Relaxed surfaces of BaSr3 (Pm-3m)

Miller indices refer to the conventional cell with roughly a = 6.0 Å. A slab's termination, or an adsorbate's site, needn't be the most stable one. Unless it was free, the lattice is the bulk crystal's, which may come from another functional.

A (211) slab (6 Ba and 18 Sr atoms), relaxed in PBEsol with the first 8 atoms held:
24
Lattice="8.4927 0 0 0 10.4014 0 0 0 29.284" pbc="T T F"
Sr 2.123 3.467 12.803
Sr 6.37 3.467 12.803
Ba 0 6.934 14.029
Sr 4.246 6.934 14.029
Sr 2.123 0 15.255
Sr 6.37 0 15.255
Sr 0 3.467 16.481
Ba 4.246 3.467 16.481
Sr 2.119 10.267 8.042
Sr 6.373 10.267 8.042
Ba 0 3.413 9.084
Sr 4.246 3.362 9.193
Sr 2.137 6.886 10.405
Sr 6.355 6.886 10.405
Sr 0 10.385 11.577
Ba 4.246 10.384 11.583
Sr 2.133 6.955 17.699
Sr 6.359 6.955 17.699
Sr 4.246 0.052 18.829
Ba 0 0.015 18.941
Sr 2.134 3.564 20.109
Sr 6.359 3.564 20.109
Sr 0 6.947 21.215
Ba 4.246 7.147 21.347

A (211) slab (12 Ba and 36 Sr atoms), relaxed in PBEsol:
48
Lattice="8.4927 0 0 0 20.8029 0 0 0 30.5098" pbc="T T F"
Sr 2.121 20.648 8.031
Sr 6.372 20.648 8.031
Ba 0 3.379 9.09
Ba 0 13.647 9.13
Sr 4.246 3.351 9.192
Sr 4.246 13.881 9.257
Sr 2.128 6.844 10.413
Sr 6.365 6.844 10.413
Sr 2.11 17.268 10.399
Sr 6.383 17.268 10.399
Ba 4.246 10.417 11.557
Sr 0 20.759 11.569
Ba 4.246 20.762 11.566
Sr 0 10.351 11.7
Sr 2.115 3.445 12.779
Sr 6.377 3.445 12.779
Sr 2.11 13.862 12.789
Sr 6.382 13.862 12.789
Ba 0 6.924 14.042
Sr 4.246 6.959 14.005
Sr 4.246 17.337 14.036
Ba 0 17.322 14.07
Sr 2.114 20.801 15.232
Sr 6.379 20.801 15.232
Sr 2.133 10.404 15.277
Sr 6.36 10.404 15.277
Ba 4.246 13.883 16.44
Sr 0 3.443 16.505
Ba 4.246 3.477 16.468
Sr 0 13.868 16.474
Sr 2.131 6.957 17.731
Sr 6.362 6.957 17.731
Sr 2.136 17.343 17.721
Sr 6.357 17.343 17.721
Sr 4.246 0.051 18.809
Ba 0 10.442 18.944
Sr 4.246 10.445 18.941
Ba 0 20.787 18.953
Sr 2.118 3.557 20.097
Sr 6.375 3.557 20.097
Sr 2.136 13.936 20.111
Sr 6.357 13.936 20.111
Sr 0 7.05 21.318
Sr 0 17.323 21.253
Ba 4.246 7.022 21.42
Ba 4.246 17.557 21.38
Sr 2.125 10.557 22.479
Sr 6.367 10.557 22.479

A (221) slab (7 Ba and 21 Sr atoms), relaxed in PBEsol with the first 12 atoms held:
28
Lattice="8.4927 0 0 4.2464 12.7391 0 0 0 28.8114" pbc="T T F"
Sr 2.123 0.708 11.904
Sr 6.37 0.708 11.904
Ba 4.246 9.908 12.904
Sr 8.493 9.908 12.904
Sr 2.123 6.37 13.905
Sr 6.37 6.37 13.905
Sr 4.246 2.831 14.906
Ba 8.493 2.831 14.906
Sr 6.37 12.031 15.907
Sr 10.616 12.031 15.907
Sr 4.246 8.493 16.908
Ba 8.493 8.493 16.908
Sr 2.119 2.368 8.092
Sr 6.374 2.368 8.092
Ba 8.493 11.417 8.892
Sr 4.246 11.461 8.968
Sr 6.376 7.721 9.877
Sr 10.609 7.721 9.877
Sr 8.493 4.269 11.031
Ba 4.246 4.258 11.059
Sr 2.128 4.951 17.735
Sr 6.364 4.951 17.735
Sr 8.493 1.476 18.928
Ba 4.246 1.536 19.03
Sr 6.354 10.496 19.852
Sr 10.631 10.496 19.852
Sr 8.493 6.82 20.687
Ba 4.246 6.746 20.802
